Relaxed surfaces of Mg4Li4Yb (I4/mmm)

Miller indices refer to the conventional cell with roughly a = 9.2 Å, c = 4.8 Å. A slab's termination, or an adsorbate's site, needn't be the most stable one. Unless it was free, the lattice is the bulk crystal's, which may come from another functional.

A (110) slab (8 Li, 8 Mg and 2 Yb atoms), relaxed in r2SCAN:
18
Lattice="4.8309 0 0 2.4155 6.5456 0 0 0 26.4125" pbc="T T F"
Li 2.415 2.152 7.646
Li 4.831 4.394 7.646
Mg 0 0 7.738
Mg 4.831 2.327 9.934
Mg 2.415 4.219 9.934
Yb 2.415 0 9.969
Mg 0 0 12.243
Li 2.415 2.242 12.183
Li 4.831 4.303 12.183
Mg 2.415 0 14.17
Li 4.831 2.242 14.229
Li 2.415 4.303 14.229
Yb 0 0 16.444
Mg 2.415 2.327 16.479
Mg 4.831 4.219 16.479
Mg 2.415 0 18.675
Li 4.831 2.152 18.766
Li 2.415 4.394 18.766

A (210) slab (20 Li, 20 Mg and 5 Yb atoms), relaxed in r2SCAN with the first 21 atoms held:
45
Lattice="4.8309 0 0 0 20.699 0 0 0 29.1683" pbc="T T F"
Mg 2.415 7.548 12.389
Yb 2.415 14.489 12.514
Mg 2.415 0.732 12.639
Li 0 5.455 13.172
Mg 0 12.295 13.246
Li 0 19.287 13.269
Li 2.415 3.482 13.83
Mg 2.415 10.474 13.853
Li 2.415 17.314 13.926
Mg 0 1.338 14.459
Yb 0 8.28 14.584
Mg 0 15.221 14.709
Li 2.415 19.945 15.242
Mg 2.415 6.085 15.316
Li 2.415 13.077 15.339
Mg 0 4.265 15.922
Li 0 17.971 15.9
Li 0 11.104 15.996
Mg 2.415 15.828 16.529
Yb 2.415 2.07 16.654
Mg 2.415 9.011 16.779
Li 0 1.183 7.71
Mg 2.415 19.828 8.381
Li 0 17.782 8.963
Li 2.415 15.779 9.634
Mg 2.415 1.958 9.749
Mg 0 13.791 10.413
Yb 0 20.544 10.499
Li 2.415 11.722 11.018
Mg 2.415 18.435 11.202
Li 0 2.752 11.704
Li 0 9.638 11.711
Mg 0 16.679 11.785
Mg 0 20.58 17.384
Li 0 6.921 17.458
Li 0 13.808 17.465
Mg 2.415 18.823 17.966
Li 2.415 4.837 18.15
Yb 0 16.714 18.669
Mg 0 2.768 18.755
Mg 2.415 14.601 19.419
Li 2.415 0.78 19.534
Li 0 19.476 20.206
Mg 2.415 17.43 20.787
Li 0 15.377 21.459

A (310) slab (16 Li, 16 Mg and 4 Yb atoms), relaxed in r2SCAN with the first 18 atoms held:
36
Lattice="4.8309 0 0 2.4155 14.6364 0 0 0 30.0132" pbc="T T F"
Li 4.831 5.786 12.544
Mg 2.415 10.851 12.508
Mg 2.415 1.035 12.685
Li 2.415 3.926 13.475
Yb 4.831 8.782 13.543
Li 2.415 13.638 13.611
Mg 4.831 1.893 14.401
Li 4.831 11.778 14.542
Mg 2.415 6.713 14.578
Mg 4.831 4.996 15.436
Li 4.831 14.568 15.472
Mg 2.415 9.816 15.612
Li 2.415 12.708 16.402
Yb 2.415 2.927 16.47
Li 4.831 7.783 16.539
Mg 4.831 10.675 17.328
Mg 4.831 0.858 17.505
Li 2.415 5.923 17.469
Li 4.83 0.79 7.743
Mg 4.83 13.489 8.69
Li 2.416 11.545 9.548
Mg 2.415 1.843 9.654
Li 4.832 9.632 10.501
Yb 2.414 14.489 10.691
Li 4.83 2.896 11.487
Mg 2.415 7.734 11.564
Mg 4.83 12.493 11.68
Mg 4.832 13.853 18.334
Mg 4.832 3.975 18.449
Li 2.416 8.813 18.526
Yb 2.416 11.856 19.322
Li 2.415 2.077 19.513
Mg 4.832 9.866 20.36
Li 4.831 0.164 20.465
Mg 4.832 12.856 21.324
Li 2.416 10.919 22.271

A (301) slab (16 Li, 16 Mg and 4 Yb atoms), relaxed in r2SCAN with the first 18 atoms held:
36
Lattice="9.2569 0 0 4.6284 8.5984 0 0 0 23.1981" pbc="T T F"
Li 9.257 1.7 10.238
Mg 6.264 7.443 10.22
Mg 12.249 7.443 10.22
Yb 4.628 4.527 10.299
Li 7.786 4.527 10.299
Li 10.728 4.527 10.299
Mg 2.993 1.611 10.377
Mg 6.264 1.611 10.377
Li 9.257 7.354 10.36
Mg 1.636 2.916 12.821
Mg 7.621 2.916 12.821
Li 9.257 5.771 12.839
Yb 0 0 12.899
Li 3.158 0 12.899
Li 6.099 0 12.899
Li 4.628 2.827 12.96
Mg 6.264 5.682 12.978
Mg 12.249 5.682 12.978
Yb 4.628 0.434 7.527
Li 4.628 6.189 7.523
Li 9.257 3.404 7.625
Mg 3.02 3.348 7.724
Mg 6.237 3.348 7.724
Li 1.463 0.511 7.843
Li 7.794 0.511 7.843
Mg 7.701 6.092 7.872
Mg 10.813 6.092 7.872
Mg 7.701 7.034 15.326
Mg 10.813 7.034 15.326
Li 3.165 4.016 15.355
Li 6.092 4.016 15.355
Mg 1.609 1.179 15.474
Mg 7.648 1.179 15.474
Li 4.628 1.123 15.573
Yb 9.257 4.093 15.671
Li 4.628 6.936 15.675
